Relaxed structures: Pmc21 ScAlN2(100) [wurtzite (11-20)] on P63/mmc MoSe2(0001)

2 cells of ScAlN2(100) on 6 of MoSe2(0001), with [010] along [1-100]; the film is strained by +0.6% and −3.1% in the plane and +1.5% along its normal. The learned potential PET-MAD placed the film on the substrate, for up to three pairs of terminations. DFT then relaxed up to 6 Å on each side of the interface, with the rest of the substrate held and the rest of the film rigid, and the same atoms of each slab alone.

The strained slab of Pmc21 ScAlN2(100) [wurtzite (11-20)] alone (24 Al, 48 N and 24 Sc atoms), relaxed in r2SCAN+rVV10:
96
Lattice="0 5.733 0 -9.9299 0 0 0 0 32" pbc="T T F"
Sc -7.443 0.03 6.734
Sc -2.477 0.031 6.734
Sc -9.925 3.742 6.733
Sc -4.959 3.743 6.733
N -7.049 3.788 6.864
N -2.085 3.788 6.864
N -9.533 5.718 6.865
N -4.566 5.718 6.865
Al -5.043 0.934 8.433
Al -0.078 0.934 8.434
N -6.928 1.062 8.39
N -1.963 1.062 8.391
N -9.411 2.712 8.39
N -4.447 2.712 8.391
Al -7.526 2.84 8.433
Al -2.561 2.84 8.433
Sc -7.458 0.042 10.1
Sc -2.494 0.041 10.1
N -9.611 0.083 10.128
N -4.647 0.083 10.128
N -7.13 3.692 10.127
Sc -4.976 3.733 10.1
N -2.164 3.692 10.127
Sc -0.011 3.733 10.1
Al -5.073 0.955 11.791
Al -0.108 0.955 11.791
N -6.941 1.071 11.79
N -1.976 1.071 11.79
N -9.425 2.705 11.79
N -4.46 2.705 11.79
Al -7.556 2.82 11.79
Al -2.591 2.82 11.79
Sc -7.474 0.045 13.475
Sc -2.509 0.045 13.475
N -9.635 0.083 13.476
N -4.67 0.083 13.476
N -7.153 3.692 13.475
Sc -4.992 3.731 13.475
N -2.188 3.692 13.475
Sc -0.027 3.731 13.475
Al -5.073 0.955 15.161
Al -0.108 0.955 15.161
N -6.941 1.071 15.16
N -1.976 1.071 15.16
N -9.425 2.705 15.16
N -4.46 2.705 15.16
Al -7.556 2.82 15.16
Al -2.591 2.82 15.16
Sc -7.474 0.045 16.845
Sc -2.509 0.045 16.845
N -9.635 0.083 16.846
N -4.67 0.083 16.846
N -7.153 3.692 16.845
Sc -4.992 3.731 16.845
N -2.188 3.692 16.845
Sc -0.027 3.731 16.845
Al -5.073 0.955 18.531
Al -0.108 0.955 18.531
N -6.941 1.071 18.53
N -1.976 1.071 18.53
N -9.425 2.705 18.53
N -4.46 2.705 18.53
Al -7.556 2.82 18.53
Al -2.591 2.82 18.53
Sc -7.474 0.045 20.215
Sc -2.509 0.045 20.215
N -9.635 0.083 20.216
N -4.67 0.083 20.216
N -7.153 3.692 20.215
Sc -4.992 3.731 20.215
N -2.188 3.692 20.215
Sc -0.027 3.731 20.215
N -6.946 1.049 21.918
Al -5.074 0.97 21.869
N -1.981 1.049 21.918
Al -0.11 0.97 21.869
N -9.43 2.725 21.919
N -4.465 2.725 21.919
Al -7.558 2.805 21.868
Al -2.593 2.805 21.868
N -9.602 0.103 23.54
N -4.637 0.103 23.54
N -7.12 3.672 23.539
N -2.155 3.672 23.539
Sc -7.468 0.003 23.624
Sc -2.503 0.003 23.624
Sc -4.986 3.772 23.623
Sc -0.021 3.772 23.623
Al -5.15 1.163 24.977
Al -0.185 1.163 24.977
Al -7.633 2.612 24.976
Al -2.668 2.612 24.976
N -6.899 1.013 25.281
N -1.934 1.013 25.281
N -9.382 2.762 25.282
N -4.417 2.762 25.282

The interface (24 Al, 24 Mo, 48 N, 24 Sc and 48 Se atoms), relaxed in r2SCAN+rVV10:
168
Lattice="0 5.733 0 -9.9299 0 0 0 0 57.6" pbc="T T F"
Se -8.27 0.955 6.628
Se -4.96 0.955 6.628
Se -1.65 0.955 6.628
Se -9.925 3.822 6.628
Se -6.615 3.822 6.628
Se -3.305 3.822 6.628
Mo -9.927 1.91 8.282
Mo -6.617 1.91 8.282
Mo -3.307 1.91 8.282
Mo -8.272 4.777 8.282
Mo -4.962 4.777 8.282
Mo -1.652 4.777 8.282
Se -8.273 0.954 9.931
Se -4.963 0.954 9.931
Se -1.653 0.954 9.931
Se -9.928 3.821 9.931
Se -6.617 3.821 9.931
Se -3.308 3.821 9.931
Se -6.62 1.911 13.216
Se -3.31 1.911 13.216
Se 0 1.911 13.216
Se -8.275 4.777 13.216
Se -4.965 4.777 13.216
Se -1.655 4.777 13.216
Mo -8.275 0.956 14.875
Mo -4.965 0.956 14.875
Mo -1.655 0.956 14.875
Mo -6.62 3.822 14.875
Mo -3.31 3.822 14.875
Mo 0 3.822 14.875
Se -6.62 1.911 16.535
Se -3.31 1.911 16.535
Se 0 1.911 16.535
Se -8.275 4.777 16.535
Se -4.965 4.777 16.535
Se -1.655 4.777 16.535
Se -8.275 0.956 19.779
Se -4.965 0.956 19.779
Se -1.655 0.956 19.779
Se -6.62 3.822 19.779
Se -3.31 3.822 19.779
Se 0 3.822 19.779
Mo -6.62 1.911 21.438
Mo -3.31 1.911 21.438
Mo 0 1.911 21.438
Mo -8.275 4.777 21.438
Mo -4.965 4.777 21.438
Mo -1.655 4.777 21.438
Se -8.275 0.956 23.098
Se -4.965 0.956 23.098
Se -1.655 0.956 23.098
Se -6.62 3.822 23.098
Se -3.31 3.822 23.098
Se 0 3.822 23.098
Se -6.608 1.927 26.253
Se -3.262 1.956 26.348
Se -8.299 4.796 26.293
Se -4.918 4.796 26.286
Se -0.025 1.96 26.355
Se -1.642 4.828 26.392
Mo -8.255 0.987 27.93
Mo -4.958 0.984 27.927
Mo -6.604 3.848 27.903
Mo -9.91 3.859 28.028
Mo -3.31 3.857 28.018
Mo -1.647 1.001 28.051
Se -6.607 1.94 29.554
Se -8.198 4.827 29.59
Se -5.007 4.825 29.596
Se -9.857 1.933 29.669
Se -3.361 1.937 29.669
Se -1.653 4.812 29.703
N -1.6 2.61 32.445
N -6.528 2.65 32.476
N -9.051 4.339 32.48
N -4.043 4.365 32.455
Al -9.763 2.711 32.689
Al -4.761 2.753 32.731
Al -7.286 4.243 32.746
Al -2.271 4.258 32.667
Sc -7.105 1.612 34.115
Sc -2.143 1.616 34.11
Sc -9.605 5.37 34.119
Sc -4.608 5.376 34.107
N -9.244 1.701 34.179
N -4.277 1.706 34.196
N -6.756 5.287 34.192
N -1.802 5.28 34.177
N -6.594 2.658 35.819
N -1.625 2.658 35.818
N -9.073 4.331 35.821
N -4.111 4.332 35.819
Al -2.238 4.411 35.85
Al -9.683 2.576 35.851
Al -4.72 2.578 35.858
Al -7.201 4.413 35.858
N -9.27 1.691 37.515
Sc -7.109 1.652 37.515
N -4.305 1.691 37.515
Sc -2.144 1.652 37.515
Sc -9.593 5.338 37.515
N -6.788 5.299 37.514
Sc -4.628 5.338 37.515
N -1.824 5.299 37.514
Al -9.673 2.563 39.2
Al -4.708 2.563 39.2
N -6.577 2.678 39.199
N -1.612 2.678 39.199
N -9.06 4.313 39.2
N -4.095 4.313 39.2
Al -7.191 4.428 39.199
Al -2.226 4.428 39.199
N -9.27 1.691 40.885
Sc -7.109 1.652 40.885
N -4.305 1.691 40.885
Sc -2.144 1.652 40.885
Sc -9.593 5.338 40.885
N -6.788 5.299 40.884
Sc -4.628 5.338 40.885
N -1.824 5.299 40.884
Al -9.673 2.563 42.57
Al -4.708 2.563 42.57
N -6.577 2.678 42.569
N -1.612 2.678 42.569
N -9.06 4.313 42.57
N -4.095 4.313 42.57
Al -7.191 4.428 42.569
Al -2.226 4.428 42.569
N -9.27 1.691 44.255
Sc -7.109 1.652 44.255
N -4.305 1.691 44.255
Sc -2.144 1.652 44.255
Sc -9.593 5.338 44.255
N -6.788 5.299 44.254
Sc -4.628 5.338 44.255
N -1.824 5.299 44.254
Al -9.673 2.563 45.94
Al -4.708 2.563 45.94
N -6.577 2.678 45.939
N -1.612 2.678 45.939
N -9.06 4.313 45.94
N -4.095 4.313 45.94
Al -7.191 4.428 45.939
Al -2.226 4.428 45.939
N -9.257 1.691 47.602
Sc -7.1 1.651 47.624
N -4.292 1.691 47.602
Sc -2.135 1.651 47.624
Sc -9.582 5.339 47.625
N -6.775 5.299 47.602
Sc -4.617 5.339 47.625
N -1.81 5.299 47.602
Al -9.638 2.537 49.305
Al -4.673 2.537 49.305
N -6.564 2.668 49.344
N -1.598 2.668 49.344
N -9.045 4.321 49.345
N -4.08 4.321 49.345
Al -7.154 4.453 49.306
Al -2.189 4.453 49.306
N -9.182 1.599 50.882
N -4.217 1.599 50.882
N -6.698 5.386 50.884
N -1.733 5.386 50.884
Sc -7.075 1.63 51.008
Sc -2.11 1.63 51.008
Sc -9.557 5.356 51.011
Sc -4.592 5.356 51.011

The strained slab of Pmc21 ScAlN2(100) [wurtzite (11-20)] alone (24 Al, 48 N and 24 Sc atoms), relaxed in r2SCAN+rVV10:
96
Lattice="0 5.733 0 -9.9299 0 0 0 0 32" pbc="T T F"
N -6.54 2.636 6.72
N -1.575 2.636 6.72
N -9.023 4.382 6.719
N -4.058 4.382 6.719
Al -9.752 2.777 7.003
Al -4.787 2.777 7.003
Al -7.27 4.241 7.002
Al -2.305 4.241 7.003
Sc -7.102 1.622 8.376
Sc -2.137 1.622 8.376
Sc -9.584 5.396 8.376
Sc -4.62 5.396 8.376
N -9.24 1.726 8.461
N -4.275 1.726 8.461
N -6.758 5.292 8.461
N -1.792 5.292 8.461
Al -9.684 2.594 10.127
Al -4.719 2.594 10.127
N -6.593 2.669 10.088
N -1.628 2.669 10.088
N -9.076 4.349 10.088
N -4.111 4.349 10.088
Al -7.202 4.425 10.127
Al -2.237 4.425 10.127
N -9.272 1.705 11.785
Sc -7.111 1.667 11.785
N -4.307 1.705 11.785
Sc -2.146 1.667 11.785
N -6.79 5.314 11.785
N -1.825 5.314 11.785
Sc -9.594 5.353 11.785
Sc -4.629 5.353 11.785
Al -9.675 2.577 13.471
Al -4.71 2.577 13.471
N -6.578 2.692 13.47
N -1.613 2.692 13.47
N -9.062 4.327 13.47
N -4.097 4.327 13.47
Al -7.193 4.442 13.47
Al -2.228 4.442 13.47
N -9.272 1.705 15.155
Sc -7.111 1.667 15.155
N -4.307 1.705 15.155
Sc -2.146 1.667 15.155
N -6.79 5.314 15.155
N -1.825 5.314 15.155
Sc -9.594 5.353 15.155
Sc -4.629 5.353 15.155
Al -9.675 2.577 16.841
Al -4.71 2.577 16.841
N -6.578 2.692 16.84
N -1.613 2.692 16.84
N -9.062 4.327 16.84
N -4.097 4.327 16.84
Al -7.193 4.442 16.84
Al -2.228 4.442 16.84
N -9.272 1.705 18.526
Sc -7.111 1.667 18.525
N -4.307 1.705 18.526
Sc -2.146 1.667 18.525
N -6.79 5.314 18.525
N -1.825 5.314 18.525
Sc -9.594 5.353 18.525
Sc -4.629 5.353 18.525
Al -9.675 2.577 20.211
Al -4.71 2.577 20.211
N -6.578 2.692 20.21
N -1.613 2.692 20.21
N -9.062 4.327 20.21
N -4.097 4.327 20.21
Al -7.193 4.442 20.209
Al -2.228 4.442 20.209
N -9.259 1.705 21.873
Sc -7.102 1.665 21.894
N -4.294 1.705 21.873
Sc -2.137 1.665 21.894
N -6.777 5.313 21.872
N -1.812 5.313 21.872
Sc -9.583 5.353 21.895
Sc -4.618 5.353 21.895
Al -9.639 2.551 23.576
Al -4.674 2.551 23.576
N -6.565 2.682 23.614
N -1.6 2.682 23.614
N -9.046 4.335 23.615
N -4.082 4.335 23.615
Al -7.155 4.467 23.576
Al -2.19 4.467 23.576
N -9.184 1.613 25.153
N -4.219 1.613 25.153
N -6.7 5.4 25.154
N -1.735 5.4 25.154
Sc -7.076 1.645 25.279
Sc -2.111 1.645 25.279
Sc -9.559 5.37 25.282
Sc -4.594 5.37 25.282
